Relaxed structures: Bi(0001) on ZnO(11−20) (wurtzite structure)

The metal film is strained to fit the substrate, and the learned potential PET-MAD placed it. DFT then relaxed the substrate's upper half and the film's two nearest planes, with the rest of the film rigid.

The strained film alone (42 Bi atoms), relaxed in r2SCAN+rVV10:
42
Lattice="-11.1723 0 0 5.5862 -10.391 0 0 0 31.7666" pbc="T T F"
Bi 4.601 -9.814 16.049
Bi -2.575 -8.342 16.008
Bi 1.432 -6.855 16.029
Bi -1.778 -3.884 16.014
Bi -8.948 -2.398 16.02
Bi -4.95 -0.926 16.036
Bi -5.773 -5.37 16.05
Bi -4.109 -10.347 17.696
Bi -0.134 -8.859 17.685
Bi 3.861 -7.373 17.725
Bi -3.305 -5.899 17.698
Bi 0.666 -4.403 17.682
Bi -6.515 -2.916 17.708
Bi -2.514 -1.448 17.712
Bi 2.401 -9.47 20.322
Bi -4.782 -7.985 20.322
Bi -0.792 -6.501 20.322
Bi -7.974 -5.016 20.322
Bi -3.984 -3.532 20.322
Bi 0.006 -2.047 20.322
Bi -7.176 -0.563 20.322
Bi 4.795 -9.964 21.935
Bi -2.388 -8.48 21.935
Bi 1.603 -6.995 21.935
Bi -5.58 -5.511 21.935
Bi -1.59 -4.027 21.935
Bi -8.772 -2.542 21.935
Bi -4.782 -1.058 21.935
Bi 0.007 -8.975 24.333
Bi 3.997 -7.49 24.333
Bi -3.186 -6.006 24.333
Bi 0.804 -4.521 24.333
Bi -6.378 -3.037 24.333
Bi -2.388 -1.553 24.333
Bi -9.57 -0.068 24.333
Bi 2.401 -9.47 25.946
Bi -4.782 -7.985 25.946
Bi -0.792 -6.501 25.946
Bi -7.974 -5.016 25.946
Bi -3.984 -3.532 25.946
Bi 0.006 -2.047 25.946
Bi -7.176 -0.563 25.946

The substrate's slab alone (48 O and 48 Zn atoms), relaxed in r2SCAN+rVV10:
96
Lattice="-11.1723 0 0 5.5862 -10.391 0 0 0 31.7666" pbc="T T F"
O -1.825 -9.733 5.5
O 3.762 -9.733 5.5
O -3.763 -7.137 5.5
O 1.823 -7.137 5.5
O -7.411 -4.538 5.5
O -1.825 -4.538 5.5
O -9.349 -1.941 5.5
O -3.763 -1.941 5.5
Zn -2.074 -7.907 5.732
Zn 3.512 -7.907 5.732
Zn -3.511 -5.309 5.737
Zn 2.075 -5.309 5.737
Zn -7.66 -2.711 5.732
Zn -2.074 -2.711 5.732
Zn -9.097 -0.114 5.737
Zn -3.511 -0.114 5.737
Zn -0.907 -10.369 7.08
Zn 4.679 -10.369 7.08
O -4.639 -9.743 7.119
O 0.947 -9.743 7.119
Zn -4.68 -7.77 7.082
Zn 0.906 -7.77 7.082
O -6.534 -7.146 7.118
O -0.948 -7.146 7.118
Zn -6.493 -5.173 7.08
Zn -0.907 -5.173 7.08
O -4.639 -4.547 7.119
O 0.947 -4.547 7.119
Zn -4.68 -2.575 7.082
Zn 0.906 -2.575 7.082
O -6.534 -1.95 7.118
O -0.948 -1.95 7.118
O -1.862 -9.767 8.748
O 3.724 -9.767 8.748
Zn -1.862 -7.795 8.748
Zn 3.724 -7.795 8.748
O -3.724 -7.169 8.748
O 1.862 -7.169 8.748
Zn -3.724 -5.197 8.748
Zn 1.862 -5.197 8.748
O -7.448 -4.571 8.748
O -1.862 -4.571 8.748
Zn -7.448 -2.6 8.748
Zn -1.862 -2.6 8.748
O -9.31 -1.973 8.748
O -3.724 -1.973 8.748
Zn -9.31 -0.002 8.748
Zn -3.724 -0.002 8.748
Zn -4.667 -7.803 10.335
Zn 0.919 -7.803 10.335
Zn -6.505 -5.205 10.335
Zn -0.919 -5.205 10.335
Zn -4.667 -2.607 10.335
Zn 0.92 -2.607 10.335
Zn -6.505 -0.009 10.335
Zn -0.919 -0.009 10.335
O -4.639 -9.776 10.367
O 0.947 -9.776 10.367
O -6.532 -7.178 10.367
O -0.946 -7.178 10.367
O -4.639 -4.58 10.367
O 0.947 -4.58 10.367
O -6.532 -1.983 10.367
O -0.946 -1.983 10.367
O -1.837 -9.767 11.971
O 3.749 -9.767 11.971
Zn -1.897 -7.798 12.016
Zn 3.689 -7.798 12.016
O -3.747 -7.17 11.971
O 1.84 -7.17 11.971
Zn -3.688 -5.201 12.016
Zn 1.899 -5.201 12.016
O -7.423 -4.572 11.971
O -1.837 -4.572 11.971
Zn -7.483 -2.603 12.016
Zn -1.897 -2.603 12.016
O -9.333 -1.974 11.971
O -3.747 -1.974 11.971
Zn -9.274 -0.005 12.016
Zn -3.688 -0.005 12.016
Zn -4.866 -7.937 13.357
Zn 0.72 -7.937 13.357
Zn -6.303 -5.339 13.357
Zn -0.717 -5.339 13.357
Zn -4.866 -2.741 13.357
Zn 0.72 -2.741 13.357
Zn -6.303 -0.143 13.357
Zn -0.717 -0.143 13.357
O -4.613 -9.763 13.593
O 0.973 -9.763 13.593
O -6.556 -7.165 13.592
O -0.97 -7.165 13.592
O -4.613 -4.567 13.593
O 0.973 -4.567 13.593
O -6.556 -1.969 13.592
O -0.97 -1.969 13.592

The strained film alone (42 Bi atoms), relaxed in r2SCAN+rVV10:
42
Lattice="-11.1723 0 0 5.5862 -10.391 0 0 0 31.7666" pbc="T T F"
Bi 1.481 -10.015 15.536
Bi -5.701 -8.531 15.536
Bi -1.711 -7.046 15.536
Bi 2.279 -5.562 15.536
Bi -4.903 -4.077 15.536
Bi -0.913 -2.593 15.536
Bi -8.095 -1.109 15.536
Bi -3.256 -9.051 17.206
Bi 0.734 -7.567 17.206
Bi -6.449 -6.083 17.206
Bi -2.458 -4.598 17.206
Bi 1.532 -3.114 17.206
Bi -5.651 -1.629 17.206
Bi -1.66 -0.145 17.206
Bi -0.685 -9.694 19.899
Bi 3.305 -8.209 19.899
Bi -3.877 -6.725 19.899
Bi 0.113 -5.241 19.899
Bi -7.069 -3.756 19.899
Bi -3.079 -2.272 19.899
Bi -10.261 -0.787 19.899
Bi 1.709 -10.189 21.512
Bi -5.473 -8.704 21.512
Bi -1.483 -7.22 21.512
Bi 2.507 -5.735 21.512
Bi -4.675 -4.251 21.512
Bi -0.685 -2.767 21.512
Bi -7.867 -1.282 21.512
Bi -3.079 -9.199 23.91
Bi 0.911 -7.715 23.91
Bi -6.271 -6.23 23.91
Bi -2.281 -4.746 23.91
Bi 1.709 -3.261 23.91
Bi -5.473 -1.777 23.91
Bi -1.483 -0.292 23.91
Bi -0.685 -9.694 25.523
Bi 3.305 -8.209 25.523
Bi -3.877 -6.725 25.523
Bi 0.113 -5.241 25.523
Bi -7.069 -3.756 25.523
Bi -3.079 -2.272 25.523
Bi -10.261 -0.787 25.523
